Relaxed structures: Fm-3m Li2S(111) on Fm-3m Rb2TeCl6(111)

3 cells of Li2S(111) on 1 of Rb2TeCl6(111), with [11-2] along [10-1]; the film is strained by +3.5% and +3.5% in the plane and −1.2% along its normal. The learned potential PET-MAD placed the film on the substrate, for up to three pairs of terminations. DFT then relaxed up to 6 Å on each side of the interface, with the rest of the substrate held and the rest of the film rigid, and the same atoms of each slab alone.

The interface (24 Cl, 36 Li, 8 Rb, 18 S and 4 Te atoms), relaxed in r2SCAN+rVV10:
90
Lattice="7.1728 0 0 -3.5864 6.2118 0 0 0 53.76" pbc="T T F"
Cl 1.83 1.064 6.684
Cl 5.35 1.055 6.69
Cl 3.591 4.108 6.675
Rb 0.004 4.142 6.955
Te 0.007 0.001 8.093
Cl 0.004 2.054 9.625
Cl -1.8 5.184 9.626
Cl 1.812 5.183 9.624
Rb 3.587 2.071 9.669
Rb 0 0 12.569
Cl -1.79 3.108 12.566
Cl 1.79 3.108 12.566
Cl 0 6.208 12.566
Te 3.586 2.071 14.033
Cl 1.79 1.033 15.5
Cl 5.383 1.033 15.5
Rb 0 4.141 15.497
Cl 3.586 4.145 15.5
Cl 0 2.067 18.423
Rb 3.586 2.071 18.425
Cl -1.796 5.178 18.423
Cl 1.796 5.178 18.423
Te 0 4.141 19.89
Rb 0 0 21.354
Cl 3.586 0.004 21.356
Cl 1.796 3.104 21.356
Cl 5.376 3.104 21.356
Cl 1.805 0.888 24.28
Cl 5.451 1.126 24.276
Rb -0.023 4.129 24.259
Cl 3.428 4.162 24.278
Te 3.556 6.198 25.811
Rb 3.555 2.058 26.903
Cl 0.146 2.125 27.202
Cl -1.859 4.975 27.207
Cl 1.61 5.283 27.194
Li 1.036 2.028 29.673
Li -2.406 4.218 29.679
Li 1.209 6.102 29.675
S 3.533 2.046 30.238
S -0.054 4.116 30.393
S 3.532 6.187 30.433
Li 5.91 2.043 31.173
Li 2.344 4.106 31.174
Li -1.245 6.199 31.174
Li 3.531 2.045 32.781
Li -0.056 4.116 32.818
Li 3.531 6.186 32.828
S 5.908 2.048 33.612
S 2.339 4.102 33.612
S -1.241 6.197 33.612
Li 1.139 2.045 34.402
Li 4.726 4.116 34.402
Li 1.139 6.187 34.402
Li 5.923 2.043 36.046
Li 2.336 4.114 36.046
Li -1.25 6.184 36.046
S 1.141 2.044 36.838
S 4.728 4.115 36.838
S 1.141 6.185 36.838
Li 3.53 2.045 37.629
Li -0.056 4.116 37.629
Li 3.53 6.187 37.629
Li 1.141 2.043 39.273
Li 4.727 4.114 39.273
Li 1.141 6.184 39.273
S 3.532 2.044 40.065
S -0.054 4.115 40.065
S 3.532 6.185 40.065
Li 5.921 2.045 40.856
Li 2.335 4.116 40.856
Li -1.252 6.187 40.856
Li 3.532 2.043 42.5
Li -0.055 4.114 42.5
Li 3.532 6.184 42.5
S 5.922 2.045 43.276
S 2.336 4.115 43.276
S -1.25 6.186 43.276
Li 1.138 2.045 44.081
Li 4.724 4.116 44.081
Li 1.138 6.186 44.081
Li 5.922 2.047 45.701
Li 2.336 4.117 45.701
Li -1.25 6.188 45.701
S 1.139 2.047 46.52
S 4.726 4.117 46.52
S 1.139 6.188 46.52
Li 3.529 2.048 47.118
Li -0.058 4.119 47.118
Li 3.529 6.189 47.118

The strained slab of Fm-3m Li2S(111) alone (36 Li and 18 S atoms), relaxed in r2SCAN+rVV10:
54
Lattice="7.1728 0 0 -3.5864 6.2118 0 0 0 30.72" pbc="T T F"
Li 1.134 2.041 6.694
Li 4.72 4.112 6.694
Li 1.134 6.183 6.694
S 3.525 2.041 7.291
S -0.061 4.111 7.291
S 3.525 6.182 7.291
Li 5.915 2.042 8.111
Li 2.329 4.113 8.111
Li -1.258 6.183 8.111
Li 3.522 2.042 9.73
Li -0.064 4.113 9.73
Li 3.522 6.183 9.73
S 5.914 2.043 10.535
S 2.327 4.114 10.535
S -1.259 6.184 10.535
Li 1.129 2.044 11.31
Li 4.716 4.115 11.31
Li 1.129 6.185 11.31
Li 5.913 2.042 12.954
Li 2.326 4.113 12.954
Li -1.26 6.183 12.954
S 1.132 2.043 13.746
S 4.718 4.113 13.746
S 1.132 6.184 13.746
Li 3.52 2.044 14.538
Li -0.066 4.115 14.538
Li 3.52 6.185 14.538
Li 1.131 2.042 16.181
Li 4.717 4.113 16.181
Li 1.131 6.183 16.181
S 3.523 2.043 16.973
S -0.064 4.113 16.973
S 3.523 6.184 16.973
Li 5.911 2.044 17.764
Li 2.325 4.115 17.764
Li -1.262 6.185 17.764
Li 3.522 2.042 19.408
Li -0.064 4.113 19.408
Li 3.522 6.183 19.408
S 5.913 2.043 20.184
S 2.326 4.114 20.184
S -1.26 6.184 20.184
Li 1.128 2.044 20.989
Li 4.714 4.114 20.989
Li 1.128 6.185 20.989
Li 5.913 2.046 22.609
Li 2.326 4.116 22.609
Li -1.26 6.187 22.609
S 1.13 2.045 23.428
S 4.716 4.116 23.428
S 1.129 6.187 23.428
Li 3.519 2.047 24.026
Li -0.067 4.117 24.026
Li 3.519 6.188 24.026
